Relaxed point defects in Hf2TaC3 (Pnma)

Each is one defect in a periodic cell, named by the atoms that it adds and removes. Nearby atoms may have rearranged, and its site needn't be the most stable one. Unless it was free, the lattice is the bulk crystal's, which may come from another functional.

One interstitial C atom (C49Hf32Ta16), relaxed in r2SCAN with the lattice free:
97
Lattice="6.4671 9.2475 -0.0012 -6.4672 9.2476 0.0012 6.4653 0 9.6931" pbc="T T T"
Ta 2.422 3.449 0.825
Hf -0.803 3.503 0.815
C -0.836 5.801 0.79
C 2.441 5.751 0.797
Ta -4.019 8.098 0.814
Hf -0.839 8.098 0.802
Hf 5.689 8.098 0.841
C -4.023 10.384 0.79
C -0.836 10.396 0.79
C 2.441 10.446 0.797
C 5.64 10.452 0.797
Hf -0.803 12.694 0.815
Ta 2.421 12.748 0.826
C -0.827 14.992 0.798
C 2.444 15.06 0.789
Ta 2.315 8.098 0.93
Hf 0.8 1.171 2.414
C 0.808 3.474 2.433
C 4.04 3.462 2.425
Hf 0.795 5.768 2.421
Hf 4.032 5.773 2.429
C -2.43 8.098 2.426
C 0.812 8.098 2.426
C 4.024 8.098 2.399
C 7.258 8.098 2.432
Hf -2.433 10.407 2.437
Hf 0.795 10.429 2.421
Hf 4.032 10.424 2.429
C 0.808 12.723 2.433
C 4.04 12.735 2.425
Hf 0.8 15.026 2.414
Hf 4.034 15.037 2.436
Hf 2.418 3.476 4.037
Ta -0.811 8.098 4.013
Ta 5.665 8.098 4.046
Ta -0.808 12.72 4.029
Hf 2.418 12.721 4.037
Ta 5.659 12.724 4.028
Hf 2.412 17.346 4.031
C 2.393 1.163 4.064
C -0.784 5.787 4.063
C 2.395 5.784 4.064
C 5.685 5.793 4.061
Hf 2.411 8.098 4.065
C -0.784 10.41 4.063
C 2.395 10.413 4.064
C 5.685 10.404 4.061
C 2.393 15.033 4.064
Hf 4.05 1.179 5.647
C 4.075 3.491 5.619
Hf 4.05 5.791 5.646
C 0.776 8.098 5.629
C 4.076 8.098 5.626
C 7.251 8.098 5.629
Hf 4.05 10.406 5.646
C 0.784 12.723 5.623
C 4.075 12.706 5.619
C 7.251 12.722 5.621
Hf 4.05 15.018 5.647
Ta 0.803 5.755 5.667
Ta 7.274 5.753 5.665
Ta 0.803 10.442 5.667
Ta 7.274 10.443 5.665
C 4.062 17.346 5.66
Hf 2.42 3.506 7.243
Hf -0.752 8.099 7.22
Hf 8.862 8.098 7.209
Hf 2.42 12.69 7.243
C 5.668 1.197 7.254
Hf 5.673 3.508 7.267
C 2.417 5.805 7.266
C 5.669 5.806 7.26
Hf 2.435 8.098 7.267
Hf 5.656 8.098 7.283
C 2.417 10.392 7.266
C 5.669 10.391 7.26
C 8.88 10.454 7.253
Hf 5.673 12.689 7.267
C 2.413 14.991 7.254
C 5.668 15 7.254
C 7.307 3.475 8.91
C 4.021 3.622 8.901
Ta 4.036 5.772 8.88
Hf 7.292 5.777 8.892
C 10.479 7.472 8.907
C 0.808 8.098 8.906
C 4.007 8.098 8.912
C 7.328 8.098 8.918
C 10.477 8.725 8.908
Hf 0.809 10.422 8.89
Ta 4.036 10.424 8.88
Hf 7.292 10.42 8.892
Ta 10.507 10.724 8.864
C 4.021 12.575 8.901
C 7.307 12.722 8.91
Ta 4.04 14.72 8.865
Hf 7.276 15.022 8.889
